Relaxed crystal structures

CsPb2ScO6 (P-31m), relaxed in r2SCAN+rVV10:
{"group": "P-31m", "cell": {"a": 5.676, "c": 7.25}, "sites": [["Cs", "1b", 0, 0, 0.5], ["Sc", "1a", 0, 0, 0], ["Pb", "2c", "1/3", "2/3", 0], ["O", "6k", 0.3259, 0, 0.1483]]}

CsPbScO4 (P21/m), relaxed in r2SCAN+rVV10:
{"group": "P2_1/m", "cell": {"a": 5.63, "b": 6.504, "c": 7.295, "beta": 104.41}, "sites": [["Cs", "2e", 0.6932, 0.25, 0.4977], ["Sc", "2e", 0.4929, 0.25, -0.0138], ["Pb", "2a", 0, 0, 0], ["O", "4f", 0.3882, 0.0022, 0.1493], ["O", "2e", 0.8776, 0.25, 0.1533], ["O", "2e", 0.8815, 0.75, 0.1618]]}

CsPb2ScO6 (C2/m), relaxed in r2SCAN+rVV10:
{"group": "C2/m", "cell": {"a": 5.688, "b": 9.846, "c": 7.415, "beta": 104.99}, "sites": [["Cs", "2d", 0, 0.5, 0.5], ["Sc", "2a", 0, 0, 0], ["Pb", "4g", 0, 0.3326, 0], ["O", "4i", 0.7218, 0, 0.1502], ["O", "8j", 0.215, 0.1625, 0.1495]]}

CsPb2InO6 (C2/m), relaxed in r2SCAN+rVV10:
{"group": "C2/m", "cell": {"a": 5.723, "b": 9.918, "c": 7.444, "beta": 105.94}, "sites": [["Cs", "2d", 0, 0.5, 0.5], ["In", "2a", 0, 0, 0], ["Pb", "4g", 0, 0.3327, 0], ["O", "4i", 0.7195, 0, 0.1529], ["O", "8j", 0.2215, 0.1657, 0.152]]}

CsPb2GaO6 (C2/m), relaxed in r2SCAN+rVV10:
{"group": "C2/m", "cell": {"a": 5.536, "b": 9.62, "c": 7.473, "beta": 106.15}, "sites": [["Cs", "2d", 0, 0.5, 0.5], ["Ga", "2a", 0, 0, 0], ["Pb", "4g", 0, 0.333, 0], ["O", "4i", 0.743, 0, 0.1498], ["O", "8j", 0.2111, 0.155, 0.1482]]}

CsPb2CoO6 (P-31m), relaxed in r2SCAN+rVV10:
{"group": "P-31m", "cell": {"a": 5.499, "c": 7.206}, "sites": [["Cs", "1a", 0, 0, 0], ["Pb", "2d", "1/3", "2/3", 0.5], ["Co", "1b", 0, 0, 0.5], ["O", "6k", 0.2917, 0, 0.3559]]}

CsPb2RhO6 (P-31m), relaxed in r2SCAN+rVV10:
{"group": "P-31m", "cell": {"a": 5.66, "c": 7.159}, "sites": [["Cs", "1a", 0, 0, 0], ["Pb", "2d", "1/3", "2/3", 0.5], ["Rh", "1b", 0, 0, 0.5], ["O", "6k", 0.303, 0, 0.3533]]}

CsPbCo2O6 (P312), relaxed in r2SCAN+rVV10:
{"group": "P312", "cell": {"a": 5.165, "c": 7.1}, "sites": [["Cs", "1b", 0, 0, 0.5], ["Co", "1a", 0, 0, 0], ["Co", "1c", "1/3", "2/3", 0], ["Pb", "1e", "2/3", "1/3", 0], ["O", "6l", 0.295, 0.3355, 0.1407]]}

CsPb2FeO6 (C2/m), relaxed in r2SCAN+rVV10:
{"group": "C2/m", "cell": {"a": 5.583, "b": 9.697, "c": 7.466, "beta": 106.52}, "sites": [["Cs", "2d", 0, 0.5, 0.5], ["Fe", "2a", 0, 0, 0], ["Pb", "4g", 0, 0.3329, 0], ["O", "4i", 0.7389, 0, 0.1502], ["O", "8j", 0.2146, 0.1574, 0.1485]]}

CsPb2InO6 (C2/m), relaxed in r2SCAN:
{"group": "C2/m", "cell": {"a": 5.743, "b": 9.95, "c": 7.552, "beta": 105.83}, "sites": [["Cs", "2d", 0, 0.5, 0.5], ["In", "2a", 0, 0, 0], ["Pb", "4g", 0, 0.3328, 0], ["O", "4i", 0.7185, 0, 0.1506], ["O", "8j", 0.221, 0.1655, 0.1493]]}

CsPb2InO6 (Cmcm), relaxed in r2SCAN+rVV10:
{"group": "Cmcm", "cell": {"a": 9.917, "b": 5.723, "c": 14.309}, "sites": [["Cs", "4c", 0, 0.3219, 0.25], ["In", "4a", 0, 0, 0], ["Pb", "8e", 0.3327, 0, 0], ["O", "8f", 0, 0.665, 0.0764], ["O", "16h", 0.1657, 0.1672, 0.0761]]}

CsPb2InO6 (Immm), relaxed in r2SCAN+rVV10:
{"group": "Immm", "cell": {"a": 4.233, "b": 17.454, "c": 9.778}, "sites": [["Cs", "4i", 0, 0, 0.2191], ["In", "4g", 0, 0.3166, 0], ["Pb", "8l", 0, 0.3151, 0.3341], ["O", "8l", 0, 0.3892, 0.1692], ["O", "4h", 0, 0.3932, 0.5], ["O", "8l", 0, 0.2229, 0.166], ["O", "4h", 0, 0.2251, 0.5]]}
